Relaxed surfaces of Zr5CuSb3 (P63/mcm)

Miller indices refer to the conventional cell with roughly a = 8.6 Å, c = 5.8 Å. A slab's termination, or an adsorbate's site, needn't be the most stable one. Unless it was free, the lattice is the bulk crystal's, which may come from another functional.

A (10-10) slab with O added as an adsorbate (Cu2OSb6Zr10), relaxed in RPBE with the first 12 atoms held:
19
Lattice="5.8815 0 0 0 8.6868 0 0 0 20.7931" pbc="T T F"
Sb 1.47 2.575 6.137
Sb 4.411 6.112 6.137
Zr 0 0 6.765
Zr 2.941 0 6.765
Zr 4.411 3.232 7.145
Zr 1.47 5.454 7.145
Sb 4.411 1.065 9.147
Zr 1.47 2.032 9.147
Cu 0 4.343 9.147
Cu 2.941 4.343 9.147
Zr 4.411 6.655 9.147
Sb 1.47 7.622 9.147
Zr 1.471 5.496 11.159
Zr 4.411 3.126 11.262
Zr 2.957 0.053 11.564
Zr 5.867 0.054 11.563
Sb 1.471 2.694 12.118
Sb 4.412 6.116 12.101
O 4.411 1.332 12.419
